Relaxed structures: RhSi2

In RhSi2, one Rh atom in 12 was replaced by Ni or Pt. All runs used one cell of 36 atoms, in which the atoms and the lattice relaxed.

RhSi2 (C2/m), relaxed in PBEsol:
{"group": "C2/m", "cell": {"a": 5.571, "b": 11.075, "c": 5.571, "beta": 90.12}, "sites": [["Rh", "4g", 0, 0.1206, 0], ["Rh", "4h", 0, 0.3794, 0.5], ["Si", "4i", 0.1506, 0.5, 0.8497], ["Si", "4i", 0.1509, 0, 0.6507], ["Si", "8j", 0.2483, 0.2495, 0.75]]}

RhSi2 (C2/m), relaxed in r2SCAN:
{"group": "C2/m", "cell": {"a": 5.58, "b": 11.123, "c": 5.581, "beta": 90.11}, "sites": [["Rh", "4g", 0, 0.1207, 0], ["Rh", "4h", 0, 0.3793, 0.5], ["Si", "4i", 0.1504, 0.5, 0.8501], ["Si", "4i", 0.1506, 0, 0.6503], ["Si", "8j", 0.2466, 0.2496, 0.7499]]}

RhSi2 (C2/m), relaxed in HSE06:
{"group": "C2/m", "cell": {"a": 5.55, "b": 11.085, "c": 5.553, "beta": 90.08}, "sites": [["Rh", "4g", 0, 0.1207, 0], ["Rh", "4h", 0, 0.3793, 0.5], ["Si", "4i", 0.1504, 0.5, 0.8499], ["Si", "4i", 0.1505, 0, 0.6504], ["Si", "8j", 0.2476, 0.2497, 0.7499]]}

Ni substituting for Rh in RhSi2 (C2/m), 1 in 12, relaxed in PBEsol:
36
Lattice="0 -5.5601 -5.5613 -5.4955 2.7875 -5.5688 5.4955 2.7875 -5.5688" pbc="T T T"
Si 0.047 0.855 -14.777
Si 0.023 -0.815 -13.085
Si -2.816 -1.402 -12.48
Si 2.762 -1.376 -12.516
Si 0.004 1.952 -11.963
Rh -1.348 -0.013 -11.139
Rh 1.324 0.008 -11.127
Si 0.031 -1.94 -10.291
Si 0.022 3.647 -10.289
Si -2.804 -1.427 -9.769
Si 2.756 -1.4 -9.739
Si -2.743 1.395 -9.743
Si 2.751 1.387 -9.738
Si -0.017 0.85 -9.186
Rh -1.351 -2.784 -8.38
Rh 1.322 2.801 -8.362
Rh 1.322 -2.787 -8.337
Rh -4.162 0.007 -8.349
Rh 4.172 0.007 -8.349
Rh -1.351 2.799 -8.319
Si -0.017 -0.835 -7.513
Si -2.743 -1.38 -6.956
Si 2.751 -1.372 -6.961
Si 2.756 1.415 -6.96
Si -2.804 1.442 -6.929
Si 0.022 -3.632 -6.41
Si 0.031 1.955 -6.408
Rh -1.348 0.028 -5.56
Rh 1.324 0.007 -5.572
Ni -4.182 2.788 -5.569
Rh 4.247 2.788 -5.569
Si 0.004 -1.937 -4.736
Si -2.816 1.417 -4.219
Si 2.762 1.391 -4.183
Si 0.023 0.83 -3.614
Si 0.047 -0.84 -1.922

Ni substituting for Rh in RhSi2 (C2/m), 1 in 12, relaxed in r2SCAN:
36
Lattice="0 -5.5655 -5.5699 -5.5158 2.795 -5.5822 5.5158 2.795 -5.5822" pbc="T T T"
Si 0.05 0.863 -14.809
Si 0.029 -0.806 -13.116
Si -2.831 -1.388 -12.499
Si 2.773 -1.36 -12.544
Si 0.004 1.965 -11.987
Rh -1.356 -0.007 -11.161
Rh 1.331 0.016 -11.153
Si 0.038 -1.938 -10.313
Si 0.022 3.659 -10.312
Si -2.817 -1.436 -9.789
Si 2.762 -1.405 -9.759
Si -2.753 1.393 -9.763
Si 2.764 1.385 -9.761
Si -0.019 0.855 -9.203
Rh -1.36 -2.785 -8.4
Rh 1.329 -2.786 -8.351
Rh -4.177 0.012 -8.367
Rh 4.184 0.012 -8.367
Rh 1.329 2.81 -8.383
Rh -1.36 2.809 -8.334
Si -0.019 -0.83 -7.531
Si -2.753 -1.369 -6.972
Si 2.764 -1.361 -6.973
Si 2.762 1.43 -6.976
Si -2.817 1.46 -6.945
Si 0.022 -3.635 -6.422
Si 0.038 1.962 -6.421
Rh -1.356 0.032 -5.573
Rh 1.331 0.009 -5.581
Ni -4.198 2.795 -5.582
Rh 4.26 2.795 -5.582
Si 0.004 -1.941 -4.748
Si -2.831 1.412 -4.235
Si 2.773 1.385 -4.191
Si 0.029 0.831 -3.618
Si 0.05 -0.839 -1.925

Ni substituting for Rh in RhSi2 (C2/m), 1 in 12, relaxed in HSE06:
36
Lattice="0 -5.5385 -5.5404 -5.4982 2.7808 -5.5519 5.4982 2.7808 -5.5519" pbc="T T T"
Si 0.045 0.859 -14.728
Si 0.028 -0.804 -13.045
Si 2.764 -1.359 -12.476
Si -2.817 -1.388 -12.435
Si 0.002 1.954 -11.924
Rh -1.35 -0.011 -11.099
Rh 1.327 0.018 -11.094
Si 0.044 -1.93 -10.257
Si 0.016 3.638 -10.257
Si -2.806 -1.42 -9.735
Si 2.751 -1.394 -9.706
Si -2.744 1.39 -9.71
Si 2.755 1.384 -9.71
Si -0.013 0.85 -9.154
Rh -1.355 -2.769 -8.356
Rh 1.325 -2.776 -8.303
Rh -4.166 0.012 -8.322
Rh 4.167 0.012 -8.322
Rh -1.355 2.792 -8.288
Rh 1.325 2.799 -8.341
Si -0.013 -0.827 -7.49
Si -2.744 -1.367 -6.934
Si 2.755 -1.361 -6.934
Si -2.806 1.443 -6.909
Si 2.751 1.417 -6.938
Si 0.016 -3.615 -6.388
Si 0.044 1.953 -6.387
Rh 1.327 0.006 -5.55
Ni -4.184 2.781 -5.552
Rh 4.245 2.781 -5.552
Rh -1.35 0.034 -5.545
Si 0.002 -1.931 -4.72
Si -2.817 1.411 -4.209
Si 2.764 1.382 -4.168
Si 0.028 0.827 -3.599
Si 0.045 -0.836 -1.916

Pt substituting for Rh in RhSi2 (C2/m), 1 in 12, relaxed in PBEsol:
36
Lattice="0 -5.583 -5.5871 -5.5296 2.7986 -5.5942 5.5296 2.7986 -5.5942" pbc="T T T"
Si -0.04 0.866 -14.798
Si 0.007 -0.833 -13.137
Si 2.772 -1.374 -12.576
Si -2.733 -1.343 -12.608
Si -0.002 1.965 -12.03
Rh -1.335 0.015 -11.181
Rh 1.333 0.009 -11.188
Si 0.008 -1.944 -10.341
Si -0.035 3.622 -10.33
Si -2.737 -1.358 -9.755
Si 2.753 -1.404 -9.788
Si -2.772 1.401 -9.791
Si 2.761 1.391 -9.792
Si 0.01 0.848 -9.228
Rh -1.339 -2.776 -8.396
Rh 1.336 -2.796 -8.381
Rh -4.204 0.007 -8.388
Rh 4.177 0.007 -8.388
Rh -1.339 2.791 -8.38
Rh 1.336 2.81 -8.395
Si 0.01 -0.833 -7.547
Si -2.772 -1.387 -6.984
Si 2.761 -1.377 -6.984
Si -2.737 1.373 -7.02
Si 2.753 1.418 -6.987
Si -0.035 -3.608 -6.445
Si 0.008 1.958 -6.435
Rh -1.335 -0.001 -5.595
Rh 1.333 0.006 -5.588
Pt -4.155 2.799 -5.594
Rh 4.21 2.799 -5.594
Si -0.002 -1.951 -4.746
Si -2.733 1.357 -4.168
Si 2.772 1.389 -4.2
Si 0.007 0.847 -3.638
Si -0.04 -0.851 -1.977

Pt substituting for Rh in RhSi2 (C2/m), 1 in 12, relaxed in r2SCAN:
36
Lattice="0 -5.5888 -5.596 -5.5491 2.8065 -5.6081 5.5491 2.8065 -5.6081" pbc="T T T"
Si -0.042 0.874 -14.829
Si 0.004 -0.824 -13.168
Si 2.785 -1.359 -12.601
Si -2.742 -1.328 -12.637
Si 0.001 1.977 -12.055
Rh -1.344 0.025 -11.206
Rh 1.339 0.012 -11.211
Si 0.001 -1.942 -10.364
Si -0.033 3.633 -10.356
Si -2.744 -1.362 -9.776
Si 2.762 -1.411 -9.809
Si -2.787 1.4 -9.815
Si 2.77 1.389 -9.813
Si 0.015 0.852 -9.247
Rh -1.346 -2.774 -8.41
Rh 1.343 -2.798 -8.4
Rh -4.218 0.012 -8.406
Rh 4.189 0.012 -8.406
Rh -1.346 2.798 -8.402
Rh 1.343 2.822 -8.413
Si 0.015 -0.828 -7.566
Si -2.787 -1.376 -6.997
Si 2.77 -1.365 -6.999
Si -2.744 1.386 -7.036
Si 2.762 1.435 -7.003
Si -0.033 -3.609 -6.456
Si 0.001 1.966 -6.448
Rh -1.344 -0.001 -5.606
Rh 1.339 0.012 -5.601
Pt -4.163 2.806 -5.608
Rh 4.227 2.806 -5.608
Si 0.001 -1.953 -4.757
Si -2.742 1.352 -4.175
Si 2.785 1.383 -4.211
Si 0.004 0.848 -3.644
Si -0.042 -0.85 -1.983

Pt substituting for Rh in RhSi2 (C2/m), 1 in 12, relaxed in HSE06:
36
Lattice="0 -5.5615 -5.5665 -5.5289 2.7928 -5.5785 5.5289 2.7928 -5.5785" pbc="T T T"
Si -0.044 0.87 -14.75
Si 0.005 -0.82 -13.097
Si -2.732 -1.327 -12.569
Si 2.774 -1.359 -12.535
Si 0.002 1.967 -11.992
Rh 1.335 0.012 -11.151
Rh -1.338 0.025 -11.148
Si 0.004 -1.933 -10.309
Si -0.036 3.614 -10.3
Si 2.752 -1.399 -9.757
Si -2.775 1.399 -9.763
Si 2.761 1.388 -9.761
Si -2.733 -1.349 -9.724
Si 0.013 0.848 -9.198
Rh -1.341 -2.76 -8.367
Rh 1.338 -2.785 -8.354
Rh -4.203 0.012 -8.362
Rh 4.174 0.012 -8.362
Rh -1.341 2.784 -8.357
Rh 1.338 2.809 -8.37
Si 0.013 -0.824 -7.525
Si -2.775 -1.375 -6.96
Si 2.761 -1.364 -6.962
Si -2.733 1.373 -6.999
Si 2.752 1.423 -6.967
Si -0.036 -3.59 -6.423
Si 0.004 1.957 -6.415
Rh -1.338 -0.001 -5.576
Rh 1.335 0.012 -5.572
Pt -4.151 2.793 -5.578
Rh 4.212 2.793 -5.578
Si 0.002 -1.943 -4.732
Si -2.732 1.351 -4.154
Si 2.774 1.383 -4.189
Si 0.005 0.844 -3.626
Si -0.044 -0.846 -1.973
